Relaxed surfaces of Ti3Ge (P42/n)

Miller indices refer to the conventional cell with roughly a = 10.3 Å, c = 5.1 Å. A slab's termination, or an adsorbate's site, needn't be the most stable one. Unless it was free, the lattice is the bulk crystal's, which may come from another functional.

A (101) slab (24 Ge and 72 Ti atoms), relaxed in r2SCAN:
96
Lattice="10.2288 0 0 0 11.4536 0 0 0 28.3973" pbc="T T F"
Ge 7.378 7.597 7.35
Ge 4.67 0.16 8.042
Ti 8.202 10.019 7.974
Ti 2.397 1.459 8.107
Ti 3.056 4.69 8.21
Ti 5.345 9.066 8.184
Ti 0.317 3.45 8.26
Ge 0.459 11.082 8.27
Ti 5.686 2.545 8.592
Ti 9.112 6.08 8.603
Ti 6.184 5.705 8.727
Ti 0.878 8.288 8.661
Ge 7.998 3.776 8.979
Ti 2.761 10.201 9.317
Ti 8.798 1.24 9.373
Ti 3.579 7.305 9.579
Ti 6.548 11.244 9.884
Ti 7.334 8.158 9.957
Ge 2.113 3.133 10.089
Ti 1.475 5.672 10.251
Ti 4.059 1.332 10.446
Ti 9.502 10.084 10.425
Ti 4.372 4.39 10.51
Ti 1.07 0.82 10.705
Ge 9.744 7.419 10.732
Ti 9.788 3.362 10.967
Ti 6.8 2.613 11.119
Ti 4.761 9.161 11.09
Ti 7.949 5.496 11.204
Ge 5.579 6.599 11.155
Ti 1.697 8.564 11.523
Ge 2.99 10.865 11.886
Ge 7.266 9.854 11.965
Ti 8.524 0.73 12.214
Ge 4.64 2.664 12.647
Ti 2.261 3.779 12.576
Ti 3.386 6.608 12.577
Ti 5.461 0.116 12.72
Ti 0.349 5.867 12.769
Ge 0.481 1.894 13.047
Ti 9.174 8.438 13.061
Ti 5.827 4.89 13.186
Ti 6.173 7.894 13.344
Ti 0.731 10.647 13.266
Ti 8.762 3.591 13.643
Ge 8.108 6.13 13.771
Ti 2.861 1.113 13.857
Ti 3.639 9.492 14.02
Ti 6.59 2.101 14.378
Ti 7.368 10.481 14.541
Ge 2.12 5.463 14.626
Ti 1.467 8.003 14.754
Ti 9.497 0.947 15.132
Ti 4.056 3.7 15.054
Ti 4.401 6.703 15.211
Ti 1.055 3.156 15.336
Ge 9.748 9.699 15.351
Ti 9.88 5.727 15.628
Ti 4.767 0.024 15.678
Ti 6.843 4.986 15.82
Ti 7.968 7.815 15.822
Ge 5.589 8.929 15.75
Ti 1.705 10.863 16.184
Ge 2.963 1.739 16.432
Ge 7.239 0.729 16.512
Ti 8.532 3.029 16.874
Ge 4.65 4.995 17.243
Ti 2.279 6.098 17.194
Ti 5.468 2.433 17.308
Ti 3.429 8.981 17.278
Ti 0.44 8.232 17.431
Ge 0.484 4.174 17.665
Ti 9.159 10.774 17.692
Ti 5.856 7.204 17.889
Ti 0.727 1.509 17.973
Ti 6.17 10.261 17.952
Ti 8.753 5.921 18.147
Ge 8.115 8.46 18.308
Ti 2.895 3.436 18.441
Ti 3.68 0.35 18.513
Ti 6.649 4.289 18.819
Ti 1.432 10.353 19.024
Ti 7.468 1.392 19.081
Ge 2.231 7.818 19.418
Ti 9.352 3.305 19.737
Ti 4.045 5.888 19.671
Ti 1.116 5.515 19.794
Ti 4.543 9.05 19.806
Ge 9.77 0.51 20.128
Ti 9.912 8.146 20.138
Ti 4.882 2.529 20.214
Ti 7.173 6.905 20.187
Ti 7.83 10.133 20.29
Ti 2.026 1.575 20.423
Ge 5.558 11.435 20.356
Ge 2.849 3.997 21.048

A (221) slab (32 Ge and 96 Ti atoms), relaxed in r2SCAN:
128
Lattice="14.4657 0 0 7.2329 12.5913 0 0 0 26.2851" pbc="T T F"
Ti 18.532 9.167 7.729
Ge 12.635 11.156 7.676
Ge 19.848 11.42 7.72
Ti 7.957 11.223 7.757
Ti 10.709 0.584 7.888
Ti 15.254 3.619 7.85
Ti 15.21 11.52 7.945
Ti 15.776 7.289 8.135
Ti 8.422 8.153 8.167
Ti 6.48 3.275 8.27
Ti 9.559 3.616 8.315
Ti 12.155 3.286 8.358
Ge 5.934 7.307 8.434
Ge 1.198 1.036 8.47
Ti 10.92 6.328 8.586
Ge 8.314 1.369 8.679
Ge 13.253 7.541 8.743
Ti 11.165 9.064 8.689
Ti 10.562 12.044 8.869
Ti 3.366 2.438 9.127
Ti 7.958 5.655 9.23
Ti 5.959 0.467 9.416
Ti 16.767 5.111 9.385
Ge 16.304 9.64 9.365
Ti 13.229 0.692 9.473
Ti 13.785 5.161 9.597
Ti 6.384 9.767 9.585
Ti 4.989 5.207 9.778
Ti 13.689 9.959 9.798
Ge 9.037 10.073 9.785
Ti 18.359 8.103 9.979
Ti 18.355 11.131 9.952
Ti 10.582 1.622 10.251
Ti 15.318 2.769 10.455
Ge 5.47 2.746 10.635
Ti 8.051 3.136 10.661
Ti 10.699 4.716 10.654
Ti 15.189 7.55 10.681
Ti 15.751 12.045 10.672
Ge 12.711 3.007 10.853
Ti 9.493 7.715 10.906
Ti 8.5 12.355 10.895
Ti 6.477 7.295 11.101
Ti 12.188 7.481 11.214
Ti 11.035 10.503 11.423
Ti 3.88 0.747 11.492
Ge 20.524 11.531 11.483
Ge 15.591 5.164 11.636
Ge 13.323 11.806 11.745
Ti 3.364 3.662 11.775
Ge 8.404 5.519 11.807
Ti 17.917 6.484 11.962
Ti 16.688 9.522 12.113
Ti 8.015 9.765 12.231
Ge 9.006 1.393 12.445
Ti 5.99 4.694 12.384
Ti 19.461 9.332 12.471
Ti 13.63 1.314 12.61
Ti 13.18 4.935 12.571
Ti 13.692 9.403 12.633
Ti 18.225 12.269 12.626
Ge 1.762 1.668 12.701
Ti 6.392 1.598 12.787
Ti 11.104 2.8 13.012
Ti 10.594 5.827 13.274
Ti 15.305 7.029 13.499
Ge 5.469 6.959 13.585
Ti 8.517 3.692 13.715
Ti 8.068 7.313 13.676
Ti 10.705 8.949 13.66
Ti 15.238 11.815 13.653
Ge 12.691 7.234 13.841
Ti 9.469 11.886 13.815
Ti 15.707 3.934 13.902
Ti 20.914 11.453 14.055
Ti 12.242 11.696 14.172
Ti 3.78 2.143 14.324
Ge 13.293 3.108 14.479
Ti 3.868 4.965 14.511
Ge 15.607 9.412 14.54
Ge 6.106 3.463 14.65
Ti 17.817 7.88 14.794
Ge 8.406 9.687 14.803
Ti 17.895 10.715 14.863
Ti 9.509 1.145 15.072
Ti 15.22 1.332 15.185
Ti 12.204 0.912 15.38
Ge 8.987 5.62 15.433
Ti 5.964 8.864 15.391
Ti 6.508 1.077 15.605
Ti 10.998 3.911 15.632
Ti 13.646 5.491 15.625
Ti 13.179 9.173 15.614
Ge 16.227 5.882 15.651
Ti 6.379 5.858 15.831
Ti 11.115 7.005 16.035
Ti 3.338 0.524 16.307
Ti 10.575 10.087 16.333
Ti 2.242 3.42 16.508
Ge 19.893 11.145 16.502
Ti 15.242 11.259 16.488
Ti 7.912 3.466 16.689
Ti 8.08 11.451 16.701
Ti 8.469 7.936 16.813
Ti 4.93 3.515 16.901
Ti 15.738 8.16 16.87
Ge 12.626 11.578 16.919
Ti 13.739 2.972 17.056
Ti 3.865 6.189 17.159
Ti 18.368 9.175 17.418
Ge 8.444 1.086 17.544
Ge 13.384 7.258 17.608
Ti 17.765 12.154 17.597
Ti 10.777 2.3 17.7
Ge 6.034 7.591 17.816
Ge 1.297 1.319 17.852
Ti 9.543 5.341 17.928
Ti 12.139 5.012 17.972
Ti 15.217 5.353 18.016
Ti 13.275 0.474 18.119
Ti 5.921 1.336 18.151
Ti 13.72 9.699 18.342
Ti 6.443 5.008 18.436
Ti 10.988 8.043 18.398
Ti 6.508 9.995 18.529
Ge 9.083 9.8 18.566
Ge 16.295 10.063 18.61
Ti 10.401 12.053 18.558
